Relaxed structures from a DFT study of the rock-salt TaC(001) / fcc Ir(111) junction

They can include metastable forms and reference structures, such as a clean host or a free molecule. Learned potentials proposed many of the starting structures, and made any amorphous part.

The stack (C50Ir75Ta50), relaxed in r2SCAN under constraints:
175
Lattice="9.8899 0 0 -0.1885 9.8863 0 0 0 34" pbc="T T F"
C 0 0 6.5
Ta 4.945 0 6.5
Ta 1.959 0.989 6.5
C 6.904 0.989 6.5
C 3.918 1.977 6.5
Ta 8.863 1.977 6.5
C 0.932 2.966 6.5
Ta 5.877 2.966 6.5
Ta 2.892 3.955 6.5
C 7.837 3.955 6.5
Ta -0.094 4.943 6.5
C 4.851 4.943 6.5
C 1.865 5.932 6.5
Ta 6.81 5.932 6.5
Ta 3.824 6.92 6.5
C 8.769 6.92 6.5
Ta 0.838 7.909 6.5
C 5.783 7.909 6.5
C 2.797 8.898 6.5
Ta 7.742 8.898 6.5
Ta 0 0 8.738
C 4.945 0 8.738
C 1.959 0.989 8.738
Ta 6.904 0.989 8.738
Ta 3.918 1.977 8.738
C 8.863 1.977 8.738
Ta 0.932 2.966 8.738
C 5.877 2.966 8.738
C 2.892 3.955 8.738
Ta 7.837 3.955 8.738
C -0.094 4.943 8.738
Ta 4.851 4.943 8.738
Ta 1.865 5.932 8.738
C 6.81 5.932 8.738
C 3.824 6.92 8.738
Ta 8.769 6.92 8.738
C 0.838 7.909 8.738
Ta 5.783 7.909 8.738
Ta 2.797 8.898 8.738
C 7.742 8.898 8.738
Ta 7.744 8.894 10.95
Ta 1.962 0.992 10.961
C 6.902 0.989 10.979
C 3.916 1.978 10.985
Ta 8.863 1.981 10.954
C 0.932 2.967 10.977
Ta 5.873 2.967 10.95
Ta 2.89 3.96 10.959
C 7.837 3.954 10.978
Ta -0.09 4.945 11.005
C 4.851 4.94 10.988
C 1.865 5.933 10.987
Ta 6.806 5.933 11.015
Ta 3.822 6.918 10.976
C 8.769 6.923 10.981
Ta 0.843 7.906 10.952
C 5.784 7.909 10.979
C 2.8 8.897 10.984
C -0.184 9.884 10.981
Ta 4.758 9.879 10.955
Ta 0.002 0.005 13.175
C 4.947 0.002 13.202
C 1.961 0.985 13.195
Ta 6.906 0.982 13.168
Ta 3.909 1.983 13.204
C 8.862 1.977 13.19
Ta 0.925 2.965 13.2
C 5.874 2.966 13.197
Ta 7.832 3.949 13.2
C 2.885 3.957 13.218
Ta 4.84 4.946 13.221
C 9.789 4.95 13.201
Ta 1.869 5.929 13.221
C 6.813 5.928 13.196
C 3.832 6.917 13.22
Ta 8.771 6.928 13.204
C 0.842 7.909 13.208
Ta 5.794 7.907 13.2
Ta 2.814 8.892 13.205
C 7.746 8.897 13.204
Ta 6.801 5.95 15.329
Ta 1.936 0.992 15.377
Ta 8.829 1.962 15.382
Ta 5.909 2.925 15.397
Ta 2.936 3.932 15.443
Ta -0.066 4.923 15.35
Ta 3.78 6.948 15.427
Ta 0.794 7.937 15.417
Ta 7.756 8.927 15.416
Ta 4.804 9.867 15.404
C 0.038 0.006 15.499
C 6.887 0.987 15.506
C 3.873 1.962 15.455
C 0.896 2.956 15.466
C 7.833 3.944 15.519
C 8.767 6.936 15.527
C 5.81 7.914 15.495
C 2.843 8.914 15.452
C 4.863 4.915 15.566
C 1.859 5.953 15.578
Ir 3.182 1.952 17.529
Ir 3.402 9.05 17.545
Ir 0.471 2.557 17.56
Ir 7.66 3.276 17.583
Ir 4.973 3.976 17.65
Ir 8.851 7.678 17.606
Ir 6.136 8.419 17.596
Ir 0.762 9.722 17.586
Ir 8.325 0.607 17.732
Ir 5.779 1.289 17.655
Ir 1.662 7.002 17.727
Ir 2.307 4.498 17.918
Ir 4.297 6.479 17.946
Ir 9.566 5.15 17.962
Ir 6.927 5.829 17.965
Ir 2.601 0.305 19.861
Ir 9.86 0.969 19.902
Ir 7.223 1.632 19.935
Ir 4.596 2.287 19.897
Ir 0.484 8.202 19.921
Ir 7.713 8.862 19.921
Ir 5.058 9.538 19.891
Ir 1.94 2.916 19.957
Ir 9.153 3.571 19.975
Ir 6.483 4.243 19.989
Ir 3.83 4.908 20.046
Ir 3.137 7.576 19.985
Ir 1.181 5.596 20.07
Ir 8.447 6.278 20.056
Ir 5.811 6.94 20.053
Ir 4.134 0.761 22.133
Ir 1.491 1.406 22.144
Ir 6.789 0.104 22.151
Ir 8.737 2.062 22.163
Ir 6.09 2.72 22.174
Ir 3.444 3.366 22.185
Ir 0.79 4.028 22.19
Ir 8.021 4.694 22.186
Ir 5.367 5.364 22.196
Ir 2.718 6.036 22.206
Ir 0.066 6.702 22.213
Ir 7.309 7.364 22.212
Ir 4.655 8.026 22.187
Ir 2.014 8.68 22.158
Ir 9.261 9.33 22.152
Ir 8.316 0.544 24.366
Ir 5.666 1.203 24.366
Ir 3.016 1.862 24.366
Ir 0.366 2.521 24.366
Ir 7.606 3.18 24.366
Ir 4.956 3.839 24.366
Ir 2.306 4.498 24.366
Ir 9.546 5.157 24.366
Ir 6.896 5.816 24.366
Ir 4.246 6.476 24.366
Ir 1.597 7.135 24.366
Ir 8.837 7.794 24.366
Ir 6.187 8.453 24.366
Ir 3.537 9.112 24.366
Ir 0.887 9.771 24.366
Ir 2.6 0.33 26.575
Ir 9.84 0.989 26.575
Ir 7.19 1.648 26.575
Ir 4.54 2.307 26.575
Ir 1.89 2.966 26.575
Ir 9.13 3.625 26.575
Ir 6.481 4.284 26.575
Ir 3.831 4.943 26.575
Ir 1.181 5.602 26.575
Ir 8.421 6.261 26.575
Ir 5.771 6.92 26.575
Ir 3.121 7.579 26.575
Ir 0.471 8.239 26.575
Ir 7.711 8.898 26.575
Ir 5.061 9.557 26.575

The stack (C50Ir75Ta50), relaxed in r2SCAN under constraints:
175
Lattice="9.8899 0 0 -0.1885 9.8863 0 0 0 34" pbc="T T F"
C 0 0 6.5
Ta 4.945 0 6.5
Ta 1.959 0.989 6.5
C 6.904 0.989 6.5
C 3.918 1.977 6.5
Ta 8.863 1.977 6.5
C 0.932 2.966 6.5
Ta 5.877 2.966 6.5
Ta 2.892 3.955 6.5
C 7.837 3.955 6.5
Ta -0.094 4.943 6.5
C 4.851 4.943 6.5
C 1.865 5.932 6.5
Ta 6.81 5.932 6.5
Ta 3.824 6.92 6.5
C 8.769 6.92 6.5
Ta 0.838 7.909 6.5
C 5.783 7.909 6.5
C 2.797 8.898 6.5
Ta 7.742 8.898 6.5
Ta 0 0 8.738
C 4.945 0 8.738
C 1.959 0.989 8.738
Ta 6.904 0.989 8.738
Ta 3.918 1.977 8.738
C 8.863 1.977 8.738
Ta 0.932 2.966 8.738
C 5.877 2.966 8.738
C 2.892 3.955 8.738
Ta 7.837 3.955 8.738
C -0.094 4.943 8.738
Ta 4.851 4.943 8.738
Ta 1.865 5.932 8.738
C 6.81 5.932 8.738
C 3.824 6.92 8.738
Ta 8.769 6.92 8.738
C 0.838 7.909 8.738
Ta 5.783 7.909 8.738
Ta 2.797 8.898 8.738
C 7.742 8.898 8.738
Ta 6.807 5.935 10.948
C 0 0.003 10.986
Ta 1.963 0.984 10.956
C 6.904 0.989 10.978
C 3.919 1.976 10.982
Ta 8.867 1.975 10.95
C 0.936 2.965 10.984
Ta 5.877 2.962 10.956
Ta 2.89 3.956 10.959
C 7.837 3.955 10.977
Ta -0.095 4.95 10.951
C 4.847 4.945 10.983
C 1.863 5.933 10.983
Ta 3.821 6.925 10.957
C 8.769 6.92 10.98
Ta 0.842 7.91 10.994
C 5.784 7.907 10.986
C 2.798 8.898 10.988
Ta 7.743 8.896 11.017
Ta 4.754 9.883 10.992
Ta 0.009 0.001 13.216
C 1.965 0.988 13.214
Ta 6.912 0.991 13.201
Ta 3.928 1.979 13.207
C 8.868 1.978 13.195
Ta 0.941 2.964 13.192
C 5.879 2.969 13.191
C 2.891 3.957 13.201
Ta 7.837 3.957 13.16
Ta 4.843 4.946 13.187
C 9.794 4.942 13.205
Ta 1.849 5.935 13.204
C 6.807 5.932 13.206
C 3.819 6.922 13.216
Ta 8.761 6.92 13.204
C 0.831 7.913 13.216
Ta 5.78 7.905 13.215
Ta 2.8 8.899 13.223
C 7.742 8.898 13.196
C 4.765 9.882 13.214
Ta 7.744 8.89 15.326
Ta 4.904 0.032 15.394
Ta 1.914 1.01 15.431
Ta 8.852 2.02 15.396
Ta 5.927 2.969 15.38
Ta 2.89 3.967 15.392
Ta 9.748 4.947 15.415
Ta 6.818 5.891 15.42
Ta 3.869 6.904 15.432
Ta 0.877 7.877 15.396
C 6.92 0.997 15.51
C 3.962 1.995 15.455
C 0.976 2.975 15.471
C 7.839 3.953 15.483
C 4.809 4.935 15.479
C 1.823 5.919 15.461
C 8.751 6.912 15.516
C 5.79 7.889 15.541
C 9.882 0.026 15.551
C 2.795 8.896 15.591
Ir 4.461 2.286 17.546
Ir 9.851 0.869 17.615
Ir 7.17 1.594 17.584
Ir 1.768 2.883 17.552
Ir 4.017 5.036 17.562
Ir 1.337 5.666 17.565
Ir 8.49 6.321 17.607
Ir 5.784 7.077 17.619
Ir 9.09 3.565 17.711
Ir 6.541 4.255 17.721
Ir 3.111 7.678 17.833
Ir 2.647 0.302 17.856
Ir 0.469 8.245 17.964
Ir 7.729 8.903 17.971
Ir 5.096 9.587 17.968
Ir 3.005 1.913 19.933
Ir 0.358 2.556 19.917
Ir 7.622 3.213 19.942
Ir 4.985 3.878 19.894
Ir 2.348 4.534 19.874
Ir 9.593 5.199 19.91
Ir 6.935 5.871 19.932
Ir 4.277 6.523 19.943
Ir 8.352 0.601 19.989
Ir 5.682 1.276 19.982
Ir 1.615 7.143 20.016
Ir 0.933 9.826 20.03
Ir 8.843 7.791 20.065
Ir 6.214 8.458 20.067
Ir 3.587 9.144 20.081
Ir 3.462 3.431 22.141
Ir 0.818 4.081 22.147
Ir 6.817 0.152 22.195
Ir 4.159 0.818 22.197
Ir 1.508 1.475 22.186
Ir 8.752 2.122 22.18
Ir 6.103 2.782 22.168
Ir 8.048 4.74 22.162
Ir 5.391 5.398 22.16
Ir 2.751 6.047 22.173
Ir 0.107 6.705 22.203
Ir 7.345 7.366 22.221
Ir 4.696 8.03 22.219
Ir 2.044 8.698 22.211
Ir 9.287 9.371 22.198
Ir 2.645 0.344 24.373
Ir -0.005 1.003 24.373
Ir 7.235 1.662 24.373
Ir 4.585 2.322 24.373
Ir 1.935 2.981 24.373
Ir 9.175 3.64 24.373
Ir 6.526 4.299 24.373
Ir 3.876 4.958 24.373
Ir 1.226 5.617 24.373
Ir 8.466 6.276 24.373
Ir 5.816 6.935 24.373
Ir 3.166 7.594 24.373
Ir 0.516 8.253 24.373
Ir 7.756 8.912 24.373
Ir 5.106 9.572 24.373
Ir 8.361 0.559 26.583
Ir 5.711 1.218 26.583
Ir 3.061 1.877 26.583
Ir 0.411 2.536 26.583
Ir 7.651 3.195 26.583
Ir 5.001 3.854 26.583
Ir 2.351 4.513 26.583
Ir 9.591 5.172 26.583
Ir 6.941 5.831 26.583
Ir 4.291 6.49 26.583
Ir 1.642 7.149 26.583
Ir 8.882 7.809 26.583
Ir 6.232 8.468 26.583
Ir 3.582 9.127 26.583
Ir 0.932 9.786 26.583

The stack (C50Ir75Ta50), relaxed in r2SCAN under constraints:
175
Lattice="9.8899 0 0 -0.1885 9.8863 0 0 0 34" pbc="T T F"
C 0 0 6.5
Ta 4.945 0 6.5
Ta 1.959 0.989 6.5
C 6.904 0.989 6.5
C 3.918 1.977 6.5
Ta 8.863 1.977 6.5
C 0.932 2.966 6.5
Ta 5.877 2.966 6.5
Ta 2.892 3.955 6.5
C 7.837 3.955 6.5
Ta -0.094 4.943 6.5
C 4.851 4.943 6.5
C 1.865 5.932 6.5
Ta 6.81 5.932 6.5
Ta 3.824 6.92 6.5
C 8.769 6.92 6.5
Ta 0.838 7.909 6.5
C 5.783 7.909 6.5
C 2.797 8.898 6.5
Ta 7.742 8.898 6.5
Ta 0 0 8.738
C 4.945 0 8.738
C 1.959 0.989 8.738
Ta 6.904 0.989 8.738
Ta 3.918 1.977 8.738
C 8.863 1.977 8.738
Ta 0.932 2.966 8.738
C 5.877 2.966 8.738
C 2.892 3.955 8.738
Ta 7.837 3.955 8.738
C -0.094 4.943 8.738
Ta 4.851 4.943 8.738
Ta 1.865 5.932 8.738
C 6.81 5.932 8.738
C 3.824 6.92 8.738
Ta 8.769 6.92 8.738
C 0.838 7.909 8.738
Ta 5.783 7.909 8.738
Ta 2.797 8.898 8.738
C 7.742 8.898 8.738
Ta 4.945 0.003 10.967
Ta 1.965 0.988 11.011
C 6.903 0.986 10.987
C 3.918 1.98 10.988
Ta 8.859 1.975 11.012
C 0.932 2.967 10.98
Ta 5.877 2.96 10.965
Ta 2.896 3.952 10.951
C 7.836 3.953 10.976
Ta -0.094 4.94 10.954
C 4.852 4.942 10.985
C 1.868 5.931 10.981
Ta 6.808 5.927 10.962
Ta 3.823 6.927 10.957
C 8.765 6.922 10.981
Ta 0.836 7.913 10.951
C 5.78 7.91 10.984
C 2.796 8.898 10.979
Ta 7.737 8.9 10.951
C -0.188 9.884 10.98
C 4.937 0.003 13.222
C 1.953 0.993 13.202
Ta 6.897 0.991 13.222
Ta 3.928 1.972 13.223
C 8.868 1.97 13.197
Ta 0.937 2.971 13.203
C 5.884 2.962 13.221
C 2.895 3.954 13.203
Ta 7.844 3.955 13.199
C -0.091 4.942 13.191
Ta 4.86 4.937 13.21
Ta 1.864 5.938 13.175
C 6.808 5.935 13.193
C 3.822 6.919 13.203
Ta 8.769 6.914 13.171
C 0.835 7.908 13.205
Ta 5.767 7.916 13.204
Ta 2.785 8.899 13.2
C 7.738 8.897 13.207
Ta 9.699 9.878 13.204
Ta 1.977 0.962 15.343
Ta 8.848 1.987 15.332
Ta 5.833 2.992 15.443
Ta 2.85 3.988 15.406
Ta -0.074 4.967 15.387
C 4.897 4.96 15.448
Ta 6.847 5.921 15.371
Ta 3.785 6.945 15.401
Ta 0.809 7.889 15.417
Ta 7.778 8.861 15.415
Ta 4.8 9.865 15.441
C 0.931 2.98 15.526
C 7.867 3.959 15.48
C 1.895 5.933 15.502
C 8.739 6.914 15.521
C 5.736 7.892 15.457
C 2.764 8.891 15.483
C 9.697 9.873 15.527
C 6.913 0.963 15.566
C 3.906 2.002 15.581
Ir 5.515 5.055 17.523
Ir 5.108 7.839 17.544
Ir 1.034 3.698 17.587
Ir 8.231 4.425 17.573
Ir 2.885 5.696 17.612
Ir 7.707 7.123 17.625
Ir 2.386 8.457 17.59
Ir 9.549 9.174 17.609
Ir 7.031 0.008 17.669
Ir 3.724 3.03 17.705
Ir 0.338 6.377 17.738
Ir 4.393 0.525 17.929
Ir 6.378 2.507 17.949
Ir 1.756 1.161 17.967
Ir 9.009 1.832 17.965
Ir 4.092 4.703 19.896
Ir 1.459 5.357 19.93
Ir 8.715 6.019 19.919
Ir 6.086 6.685 19.864
Ir 3.44 7.334 19.885
Ir 0.79 8.011 19.92
Ir 8.017 8.675 19.924
Ir 2.88 0.052 20.046
Ir 2.21 2.746 19.998
Ir 9.429 3.413 19.978
Ir 6.756 4.08 19.972
Ir 5.365 9.31 19.973
Ir 0.235 0.708 20.059
Ir 7.501 1.387 20.069
Ir 4.861 2.075 20.064
Ir 4.553 6.229 22.132
Ir 8.621 0.286 22.217
Ir 5.97 0.951 22.211
Ir 3.319 1.623 22.202
Ir 0.669 2.293 22.189
Ir 7.9 2.96 22.192
Ir 5.244 3.624 22.191
Ir 2.597 4.271 22.176
Ir -0.05 4.927 22.169
Ir 7.194 5.586 22.154
Ir 1.902 6.885 22.15
Ir 9.13 7.546 22.157
Ir 6.482 8.198 22.158
Ir 3.842 8.849 22.183
Ir 1.191 9.512 22.211
Ir 4.441 0.513 24.369
Ir 1.791 1.172 24.369
Ir 9.031 1.831 24.369
Ir 6.381 2.491 24.369
Ir 3.731 3.15 24.369
Ir 1.081 3.809 24.369
Ir 8.321 4.468 24.369
Ir 5.671 5.127 24.369
Ir 3.021 5.786 24.369
Ir 0.371 6.445 24.369
Ir 7.612 7.104 24.369
Ir 4.962 7.763 24.369
Ir 2.312 8.422 24.369
Ir 9.552 9.081 24.369
Ir 6.902 9.741 24.369
Ir 2.916 0.069 26.578
Ir 0.266 0.728 26.578
Ir 7.506 1.387 26.578
Ir 4.856 2.046 26.578
Ir 2.206 2.705 26.578
Ir 9.447 3.364 26.578
Ir 6.797 4.023 26.578
Ir 4.147 4.682 26.578
Ir 1.497 5.341 26.578
Ir 8.737 6 26.578
Ir 6.087 6.659 26.578
Ir 3.437 7.318 26.578
Ir 0.787 7.978 26.578
Ir 8.027 8.637 26.578
Ir 5.377 9.296 26.578

The stack (C50Ir71Ta50), relaxed in r2SCAN under constraints:
171
Lattice="9.8899 0 0 -0.1885 9.8863 0 0 0 34" pbc="T T F"
C 0 0 6.5
Ta 4.945 0 6.5
Ta 1.959 0.989 6.5
C 6.904 0.989 6.5
C 3.918 1.977 6.5
Ta 8.863 1.977 6.5
C 0.932 2.966 6.5
Ta 5.877 2.966 6.5
Ta 2.892 3.955 6.5
C 7.837 3.955 6.5
Ta -0.094 4.943 6.5
C 4.851 4.943 6.5
C 1.865 5.932 6.5
Ta 6.81 5.932 6.5
Ta 3.824 6.92 6.5
C 8.769 6.92 6.5
Ta 0.838 7.909 6.5
C 5.783 7.909 6.5
C 2.797 8.898 6.5
Ta 7.742 8.898 6.5
Ta 0 0 8.738
C 4.945 0 8.738
C 1.959 0.989 8.738
Ta 6.904 0.989 8.738
Ta 3.918 1.977 8.738
C 8.863 1.977 8.738
Ta 0.932 2.966 8.738
C 5.877 2.966 8.738
C 2.892 3.955 8.738
Ta 7.837 3.955 8.738
C -0.094 4.943 8.738
Ta 4.851 4.943 8.738
Ta 1.865 5.932 8.738
C 6.81 5.932 8.738
C 3.824 6.92 8.738
Ta 8.769 6.92 8.738
C 0.838 7.909 8.738
Ta 5.783 7.909 8.738
Ta 2.797 8.898 8.738
C 7.742 8.898 8.738
Ta 1.958 0.983 10.943
Ta 8.868 1.968 10.938
Ta 5.878 2.962 10.936
Ta 2.89 3.948 10.933
Ta -0.092 4.941 10.935
Ta 6.807 5.94 10.937
Ta 3.825 6.926 10.948
Ta 7.743 8.901 10.934
C -0.001 -0.001 10.997
C 6.904 0.989 10.98
C 3.917 1.974 10.981
C 0.933 2.962 10.98
C 7.836 3.954 10.971
C 4.85 4.942 10.969
C 1.867 5.931 10.97
C 8.771 6.921 10.975
Ta 0.838 7.916 10.957
C 5.785 7.912 10.995
C 2.798 8.898 11.002
Ta 4.756 9.885 10.951
C 4.946 0.005 13.204
C 1.957 0.981 13.24
Ta 6.91 0.983 13.208
Ta 3.908 1.956 13.207
C 8.861 1.98 13.212
Ta 0.937 2.942 13.202
C 5.872 2.969 13.203
C 2.892 3.948 13.206
Ta 7.841 3.958 13.165
C -0.088 4.935 13.204
Ta 4.853 4.956 13.172
Ta 1.874 5.933 13.173
C 6.809 5.936 13.176
C 3.827 6.92 13.205
Ta 8.758 6.929 13.193
C 0.838 7.906 13.174
Ta 5.774 7.928 13.24
Ta 2.8 8.898 13.242
C 7.744 8.903 13.234
Ta 0.006 0.002 13.256
C 6.893 1.012 15.35
C 4.844 4.938 15.335
C 1.882 5.895 15.334
Ta 0.846 7.809 15.338
C 9.85 0.013 15.445
Ta 4.948 0.071 15.409
C 3.907 1.988 15.351
Ta 8.823 2.063 15.428
C 0.937 2.961 15.365
Ta 5.868 3.006 15.425
Ta 2.897 3.949 15.426
C 7.829 3.97 15.353
Ta -0.077 4.898 15.432
Ta 6.813 5.9 15.362
Ta 3.827 6.878 15.423
C 8.791 6.91 15.352
Ta 1.95 0.983 15.492
C 5.818 7.913 15.46
Ta 7.748 8.915 15.488
C 2.798 8.888 15.632
Ir 6.688 1.164 17.336
Ir 3.926 1.981 17.337
Ir 4.843 5.113 17.34
Ir 1.968 5.899 17.343
Ir 9.389 0.456 17.423
Ir 1.048 2.822 17.363
Ir 7.699 4.291 17.353
Ir 9.14 6.717 17.354
Ir 6.469 7.492 17.415
Ir 4.087 8.559 17.462
Ir 1.529 8.948 17.493
Ir 2.386 1.662 19.528
Ir 6.978 2.942 19.541
Ir 4.31 3.612 19.526
Ir 1.645 4.293 19.543
Ir 6.249 5.564 19.51
Ir 3.571 6.22 19.527
Ir 7.708 0.311 19.589
Ir 5.05 0.977 19.557
Ir 9.616 2.293 19.566
Ir 8.889 4.943 19.571
Ir 0.898 6.901 19.563
Ir 8.118 7.566 19.595
Ir 5.497 8.232 19.655
Ir 2.889 8.888 19.695
Ir 0.26 9.527 19.679
Ir 1.963 0.143 21.815
Ir 9.198 0.784 21.819
Ir 6.551 1.438 21.794
Ir 3.892 2.099 21.785
Ir 1.24 2.75 21.791
Ir 8.48 3.403 21.773
Ir 5.831 4.059 21.76
Ir 3.186 4.722 21.771
Ir 0.54 5.381 21.783
Ir 7.776 6.041 21.79
Ir 5.119 6.694 21.784
Ir 2.463 7.355 21.792
Ir 9.691 8.024 21.804
Ir 7.056 8.701 21.804
Ir 4.418 9.373 21.812
Ir 3.473 0.563 23.978
Ir 0.823 1.222 23.978
Ir 8.063 1.881 23.978
Ir 5.413 2.54 23.978
Ir 2.763 3.199 23.978
Ir 0.114 3.858 23.978
Ir 7.354 4.517 23.978
Ir 4.704 5.176 23.978
Ir 2.054 5.835 23.978
Ir 9.294 6.494 23.978
Ir 6.644 7.154 23.978
Ir 3.994 7.813 23.978
Ir 1.344 8.472 23.978
Ir 8.584 9.131 23.978
Ir 5.934 9.79 23.978
Ir 7.647 0.348 26.187
Ir 4.998 1.007 26.187
Ir 2.348 1.667 26.187
Ir 9.588 2.326 26.187
Ir 6.938 2.985 26.187
Ir 4.288 3.644 26.187
Ir 1.638 4.303 26.187
Ir 8.878 4.962 26.187
Ir 6.228 5.621 26.187
Ir 3.578 6.28 26.187
Ir 0.928 6.939 26.187
Ir 8.168 7.598 26.187
Ir 5.519 8.257 26.187
Ir 2.869 8.916 26.187
Ir 0.219 9.576 26.187

The stack (C50Ir70Ta50), relaxed in r2SCAN under constraints:
170
Lattice="9.8899 0 0 -0.1885 9.8863 0 0 0 34" pbc="T T F"
C 0 0 6.5
Ta 4.945 0 6.5
Ta 1.959 0.989 6.5
C 6.904 0.989 6.5
C 3.918 1.977 6.5
Ta 8.863 1.977 6.5
C 0.932 2.966 6.5
Ta 5.877 2.966 6.5
Ta 2.892 3.955 6.5
C 7.837 3.955 6.5
Ta -0.094 4.943 6.5
C 4.851 4.943 6.5
C 1.865 5.932 6.5
Ta 6.81 5.932 6.5
Ta 3.824 6.92 6.5
C 8.769 6.92 6.5
Ta 0.838 7.909 6.5
C 5.783 7.909 6.5
C 2.797 8.898 6.5
Ta 7.742 8.898 6.5
Ta 0 0 8.738
C 4.945 0 8.738
C 1.959 0.989 8.738
Ta 6.904 0.989 8.738
Ta 3.918 1.977 8.738
C 8.863 1.977 8.738
Ta 0.932 2.966 8.738
C 5.877 2.966 8.738
C 2.892 3.955 8.738
Ta 7.837 3.955 8.738
C -0.094 4.943 8.738
Ta 4.851 4.943 8.738
Ta 1.865 5.932 8.738
C 6.81 5.932 8.738
C 3.824 6.92 8.738
Ta 8.769 6.92 8.738
C 0.838 7.909 8.738
Ta 5.783 7.909 8.738
Ta 2.797 8.898 8.738
C 7.742 8.898 8.738
Ta 4.946 0.01 10.93
Ta 1.954 0.994 10.926
Ta 8.862 1.979 10.934
Ta 5.882 2.963 10.931
Ta 2.888 3.949 10.934
Ta 9.794 4.937 10.941
Ta 6.815 5.925 10.934
Ta 3.822 6.917 10.93
Ta 0.833 7.909 10.929
Ta 7.747 8.905 10.934
C 9.888 0.003 10.988
C 6.906 0.991 10.987
C 3.917 1.979 10.985
C 0.931 2.964 10.993
C 7.837 3.952 10.994
C 4.85 4.941 10.975
C 1.862 5.93 10.976
C 8.77 6.919 10.98
C 5.784 7.909 10.964
C 2.795 8.9 10.969
C 4.943 0.004 13.204
Ta 9.88 0.011 13.223
C 1.955 0.989 13.232
Ta 6.905 1 13.223
Ta 3.917 1.975 13.213
Ta 0.932 2.953 13.235
C 5.883 2.967 13.241
C 2.893 3.952 13.22
Ta 7.847 3.954 13.23
C -0.092 4.937 13.23
Ta 4.865 4.933 13.189
Ta 1.861 5.926 13.193
C 6.814 5.933 13.194
C 3.823 6.921 13.168
Ta 8.771 6.918 13.198
C 0.835 7.912 13.204
Ta 5.784 7.922 13.159
Ta 2.788 8.909 13.17
C 7.743 8.9 13.214
C 8.864 1.981 13.255
C 6.888 0.997 15.349
C 3.923 1.972 15.338
C 4.859 4.937 15.322
C 1.876 5.915 15.326
C 8.777 6.935 15.346
C 5.772 7.917 15.294
C 2.789 8.895 15.3
C 0.938 2.955 15.379
C 7.845 3.958 15.418
Ta 6.802 5.964 15.408
Ta 3.831 6.937 15.366
Ta 0.845 7.915 15.438
Ta 7.71 8.875 15.444
Ta 4.731 9.863 15.432
C 9.689 9.881 15.368
Ta 1.961 0.959 15.495
Ta 8.859 1.99 15.517
Ta 5.891 2.973 15.496
Ta 2.91 3.951 15.452
Ta -0.073 4.922 15.462
Ir 6.701 0.892 17.335
Ir 3.974 1.883 17.336
Ir 4.887 5.203 17.311
Ir 2.089 6.044 17.315
Ir 9.081 6.959 17.341
Ir 5.68 7.751 17.289
Ir 2.773 8.651 17.294
Ir 9.547 0.05 17.355
Ir 1.186 2.84 17.363
Ir 7.794 4.483 17.379
Ir 6.482 6.023 19.399
Ir 3.844 6.705 19.384
Ir 1.193 7.37 19.449
Ir 1.89 4.69 19.535
Ir 9.129 5.403 19.525
Ir 0.718 0.123 19.647
Ir 7.981 0.789 19.58
Ir 5.308 1.442 19.584
Ir 2.607 2.107 19.575
Ir -0.033 2.768 19.622
Ir 7.221 3.389 19.609
Ir 4.558 4.018 19.564
Ir 8.476 8.082 19.574
Ir 5.843 8.762 19.589
Ir 3.176 9.42 19.626
Ir 3.452 5.188 21.732
Ir 0.807 5.836 21.742
Ir 8.037 6.5 21.743
Ir 5.388 7.157 21.713
Ir 2.736 7.814 21.72
Ir 2.237 0.589 21.79
Ir 9.482 1.237 21.792
Ir 6.815 1.883 21.797
Ir 4.157 2.548 21.796
Ir 1.498 3.212 21.792
Ir 8.734 3.873 21.781
Ir 6.092 4.53 21.752
Ir 0.087 8.47 21.77
Ir 7.328 9.138 21.779
Ir 4.692 9.799 21.782
Ir 6.392 0.358 23.95
Ir 3.742 1.017 23.95
Ir 1.092 1.676 23.95
Ir 8.332 2.335 23.95
Ir 5.682 2.994 23.95
Ir 3.032 3.653 23.95
Ir 0.382 4.312 23.95
Ir 7.622 4.971 23.95
Ir 4.973 5.63 23.95
Ir 2.323 6.289 23.95
Ir 9.563 6.948 23.95
Ir 6.913 7.607 23.95
Ir 4.263 8.267 23.95
Ir 1.613 8.926 23.95
Ir 8.853 9.585 23.95
Ir 0.676 0.143 26.16
Ir 7.916 0.802 26.16
Ir 5.266 1.461 26.16
Ir 2.617 2.121 26.16
Ir -0.033 2.78 26.16
Ir 7.207 3.439 26.16
Ir 4.557 4.098 26.16
Ir 1.907 4.757 26.16
Ir 9.147 5.416 26.16
Ir 6.497 6.075 26.16
Ir 3.847 6.734 26.16
Ir 1.197 7.393 26.16
Ir 8.437 8.052 26.16
Ir 5.787 8.711 26.16
Ir 3.138 9.37 26.16
